Relaxed structures: CsPSSe2

In CsPSSe2, one Se atom in 16 was replaced by Cl, I or Bi. All runs used one cell of 40 atoms, in which the atoms and the lattice relaxed.

CsPSSe2 (Immm), relaxed in r2SCAN:
{"group": "Immm", "cell": {"a": 7.439, "b": 9.351, "c": 9.796}, "sites": [["Cs", "4g", 0, 0.2622, 0], ["P", "4i", 0, 0, 0.3473], ["S", "4h", 0, 0.1661, 0.5], ["Se", "8m", 0.2456, 0, 0.2356]]}

CsPSSe2 (Immm), relaxed in PBEsol:
{"group": "Immm", "cell": {"a": 7.263, "b": 9.105, "c": 9.634}, "sites": [["Cs", "4g", 0, 0.2628, 0], ["P", "4i", 0, 0, 0.3455], ["S", "4h", 0, 0.1713, 0.5], ["Se", "8m", 0.2476, 0.5, 0.2682]]}

Cl substituting for Se in CsPSSe2 (Immm), 1 in 16, relaxed in r2SCAN:
40
Lattice="7.4142 -9.3326 -0.1014 7.4142 9.3326 -0.1014 -7.5486 0 9.8484" pbc="T T T"
S 11.217 -3.044 -0.138
S 11.217 3.044 -0.138
Cs 7.557 -6.977 0.006
Cs 7.557 6.977 0.006
P 3.775 -4.725 1.445
P 3.775 4.725 1.445
Se 5.504 0 2.141
Se 12.536 0 2.116
Cl 2.127 0 2.245
Se 9.171 0 2.218
Se 1.913 -4.705 2.489
Se 1.913 4.705 2.489
Se 5.567 -4.72 2.593
Se 5.567 4.72 2.593
P -0.406 0 3.343
P 7.307 0 3.285
Cs 3.573 -2.168 4.728
Cs 3.573 2.168 4.728
S -0.201 -1.555 4.828
S 7.278 -1.551 4.78
S -0.201 1.555 4.828
S 7.278 1.551 4.78
Cs 3.565 -7.068 4.901
Cs 3.565 7.068 4.901
P -0.132 0 6.317
P 7.304 0 6.278
Se 5.446 -4.572 7.085
Se 5.446 4.572 7.085
Se 1.787 -4.612 7.156
Se 1.787 4.612 7.156
Se 1.72 0 7.357
Se 5.503 0 7.41
Se -5.678 0 7.545
Se -1.928 0 7.463
P 3.639 -4.59 8.208
P 3.639 4.59 8.208
Cs -0.094 -2.458 9.721
Cs -0.094 2.458 9.721
S -3.738 -3.179 9.794
S -3.738 3.179 9.794

Cl substituting for Se in CsPSSe2 (Immm), 1 in 16, relaxed in PBEsol:
40
Lattice="7.2057 -9.1212 -0.0927 7.2057 9.1212 -0.0927 -7.327 0 9.681" pbc="T T T"
S 10.98 -2.924 -0.126
S 10.98 2.924 -0.126
Cs 7.375 -6.802 -0.001
S 3.776 -3.075 -0.036
S 3.776 3.075 -0.036
Cs 7.375 6.802 -0.001
P 3.715 -4.634 1.449
P 3.715 4.634 1.449
Se 5.23 0 2.082
Se 12.048 0 2.051
Se 8.946 0 2.174
Cl 2.077 0 2.258
Se 1.82 -4.617 2.446
Se 1.82 4.617 2.446
Se 5.486 -4.63 2.637
Se 5.486 4.63 2.637
P -0.428 0 3.215
P 7.05 0 3.229
Cs 3.443 -2.143 4.675
S -0.229 -1.557 4.71
S 7.02 -1.556 4.72
S -0.229 1.557 4.71
S 7.02 1.556 4.72
Cs 3.443 2.143 4.675
Cs 3.439 -6.914 4.829
Cs 3.439 6.914 4.829
P -0.149 0 6.19
P 7.066 0 6.211
Se 5.376 -4.472 6.903
Se 5.376 4.472 6.903
Se 1.704 -4.515 7.059
Se 1.704 4.515 7.059
Se 1.722 0 7.216
Se -5.474 0 7.431
Se -1.933 0 7.367
Se 5.278 0 7.375
P 3.589 -4.485 8.069
P 3.589 4.485 8.069
Cs -0.04 -2.382 9.543
Cs -0.04 2.382 9.543

I substituting for Se in CsPSSe2 (Immm), 1 in 16, relaxed in r2SCAN:
40
Lattice="7.4784 -9.3891 -0.0048 7.4784 9.3891 -0.0048 -7.4846 0 9.8016" pbc="T T T"
Cs 7.485 -6.921 0.01
S 3.753 -3.166 -0.001
S 11.233 -3.113 0.016
S 11.233 3.113 0.016
S 3.753 3.166 -0.001
Cs 7.485 6.921 0.01
P 3.748 -4.71 1.505
P 3.748 4.71 1.505
I 2.372 0 2.078
Se 5.738 0 2.256
Se 12.741 0 2.32
Se 9.41 0 2.357
Se 1.915 -4.698 2.592
Se 5.573 -4.71 2.604
Se 1.915 4.698 2.592
Se 5.573 4.71 2.604
P -0.328 0 3.349
P 7.544 0 3.414
S -0.122 -1.554 4.848
S -0.122 1.554 4.848
Cs 3.765 -2.251 4.913
S 7.491 -1.551 4.912
S 7.491 1.551 4.912
Cs 3.765 2.251 4.913
Cs 3.695 -7.119 4.967
Cs 3.695 7.119 4.967
P -0.065 0 6.332
P 7.48 0 6.408
Se 1.919 -4.659 7.227
Se 5.577 -4.661 7.222
Se 1.919 4.659 7.227
Se 5.577 4.661 7.222
Se 1.79 0 7.38
Se -5.664 0 7.533
Se -1.856 0 7.487
Se 5.647 0 7.497
P 3.75 -4.661 8.32
P 3.75 4.661 8.32
Cs 0.018 -2.451 9.78
Cs 0.018 2.451 9.78

I substituting for Se in CsPSSe2 (Immm), 1 in 16, relaxed in PBEsol:
40
Lattice="7.2862 -9.1448 -0.002 7.2862 9.1448 -0.002 -7.2887 0 9.6199" pbc="T T T"
Cs 7.279 -6.734 0.013
S 3.648 -3.022 0.007
S 10.937 -2.998 0.028
S 3.648 3.022 0.007
S 10.937 2.998 0.028
Cs 7.279 6.734 0.013
P 3.648 -4.573 1.505
P 3.648 4.573 1.505
I 2.36 0 2.073
Se 5.52 0 2.169
Se 12.324 0 2.239
Se 9.243 0 2.279
Se 1.812 -4.557 2.596
Se 5.485 -4.578 2.596
Se 1.812 4.557 2.596
Se 5.485 4.578 2.596
P -0.314 0 3.221
P 7.352 0 3.332
S -0.092 -1.555 4.722
S -0.092 1.555 4.722
Cs 3.677 -2.196 4.849
S 7.3 -1.555 4.828
S 7.3 1.555 4.828
Cs 3.677 2.196 4.849
Cs 3.613 -6.944 4.87
Cs 3.613 6.944 4.87
P -0.051 0 6.203
P 7.29 0 6.317
Se 1.82 -4.551 7.058
Se 5.492 -4.547 7.066
Se 5.492 4.547 7.066
Se 1.82 4.551 7.058
Se 1.802 0 7.268
Se -5.464 0 7.439
Se -1.851 0 7.354
Se 5.452 0 7.41
P 3.654 -4.552 8.157
P 3.654 4.552 8.157
Cs 0.021 -2.388 9.594
Cs 0.021 2.388 9.594

Bi substituting for Se in CsPSSe2 (Immm), 1 in 16, spin-polarized, relaxed in r2SCAN:
40
Lattice="7.4239 -9.4765 0.1095 7.4239 9.4765 0.1095 -7.2785 0 9.6833" pbc="T T T"
S 10.949 -3.259 0.182
S 10.949 3.259 0.182
P 3.558 -4.65 1.551
P 3.558 4.65 1.551
Bi 2.338 0 1.851
Se -1.591 0 2.278
Se 9.366 0 2.397
Se 5.445 -4.635 2.552
Se 5.712 0 2.583
Se 5.445 4.635 2.552
Se 1.799 -4.702 2.741
Se 1.799 4.702 2.741
P 0.268 0 3.343
P 7.609 0 3.592
Cs 3.899 -7.208 4.91
S 0.282 -1.545 4.879
S 0.282 1.545 4.879
Cs 3.899 7.208 4.91
Cs 3.912 -2.32 5.073
S 7.668 -1.553 5.085
S 7.668 1.553 5.085
Cs 3.912 2.32 5.073
P 0.181 0 6.367
P 7.597 0 6.582
Se 1.96 -4.758 7.17
Se 1.96 4.758 7.17
Se 5.608 -4.813 7.334
Se 5.608 4.813 7.334
Se -1.705 0 7.366
Se -5.475 0 7.54
Se 1.948 0 7.567
Se 5.72 0 7.589
P 3.732 -4.8 8.355
P 3.732 4.8 8.355
Cs -0.038 -6.853 9.732
S -3.804 -3.101 9.719
S -3.804 3.101 9.719
Cs -0.038 6.853 9.732
Cs 0.036 -2.429 9.785
Cs 0.036 2.429 9.785

Bi substituting for Se in CsPSSe2 (Immm), 1 in 16, spin-polarized, relaxed in PBEsol:
40
Lattice="7.1781 -9.267 0.0977 7.1781 9.267 0.0977 -7.0509 0 9.5478" pbc="T T T"
S 10.393 -3.323 0.196
S 10.393 3.323 0.196
P 3.336 -4.336 1.525
P 3.336 4.336 1.525
Bi 2.463 0 1.635
Se -1.461 0 2.205
Se 9.112 0 2.308
Se 5.275 -4.377 2.448
Se 5.275 4.377 2.448
Se 5.422 0 2.667
Se 1.63 -4.363 2.808
Se 1.63 4.363 2.808
P 0.426 0 3.237
P 7.41 0 3.602
Cs 3.877 -6.975 4.705
Cs 3.877 6.975 4.705
S 0.453 -1.554 4.752
S 0.453 1.554 4.752
Cs 3.894 -2.298 5.098
S 7.56 -1.56 5.096
S 7.56 1.56 5.096
Cs 3.894 2.298 5.098
P 0.253 0 6.227
P 7.429 0 6.58
Se 1.787 -4.752 6.916
Se 1.787 4.752 6.916
Se -1.707 0 7.096
Se -1.739 -4.483 7.166
Se -1.739 4.483 7.166
Se 1.949 0 7.534
Se 5.502 0 7.506
Se -5.215 0 7.679
P 3.502 -4.82 8.195
P 3.502 4.82 8.195
S -3.842 -2.804 9.536
S -3.842 2.804 9.536
Cs -0.175 -6.649 9.587
Cs -0.095 -2.276 9.617
Cs -0.095 2.276 9.617
Cs -0.175 6.649 9.587
